Computed properties of W3TaB4 (Amm2)

This crystal was derived from W3CrB4 (Amm2; itself a constructed crystal) by replacing Cr by Ta.

Structure relaxed by r2SCAN in the program VASP. Relaxed separately: PBEsol (Quantum ESPRESSO) and the machine-learned potential PET-OMat-S.

Computing times, on virtual CPUs of a shared Intel Xeon server
Method | k-points | One run
r2SCAN (VASP) | 7×14×14 | not given
r2SCAN (GPAW) | 7×14×14 | 4.4 min on 8 CPUs
PBEsol (Quantum ESPRESSO) | 7×14×14 | not given
MVS (VASP) | 7×14×14 | not given
SCAN (VASP) | 7×14×14 | not given
PET-OMat-S | n/a | under 1 s on 1 CPU
One run is the wall time to compute the 8-atom cell from scratch, at fixed geometry with those k-points, plus any analysis of its bands, orbitals and charges, which differs between methods.

The density of states is a broadened average over interpolated bands, and can be 20% or more from the value at the Fermi level itself.

The crystal is orthorhombic (Amm2). Its primitive cell in JSON:
{"lattice_angstrom": [[6.2098, 0.0, 0.0], [0.0, 1.5972, 4.2643], [0.0, -1.5972, 4.2643]], "species": ["B", "B", "B", "B", "Ta", "W", "W", "W"], "fractional": [[0.0, 0.7045, 0.7045], [0.5, 0.7045, 0.7045], [0.2487, 0.5834, 0.5834], [0.7513, 0.5834, 0.5834], [0.5, 0.9976, 0.9976], [0.0, 0.9989, 0.9989], [0.2464, 0.2882, 0.2882], [0.7536, 0.2882, 0.2882]]}

Property | r2SCAN | PBEsol | PET-OMat-S
Formation energy (eV/atom) | −0.490 | −0.535 | −0.475
Volume per atom (Å³) | 10.57 | 10.45 | 10.69
Bulk modulus (GPa) | n/a | n/a | 316
Density of states at E_F (states/eV per atom) | 0.32 | 0.32 | n/a

It has no band gap in r2SCAN, and the states at the Fermi level are mainly W d.

At 0 K, PET-OMat-S finds no imaginary vibration in a supercell of 64 atoms.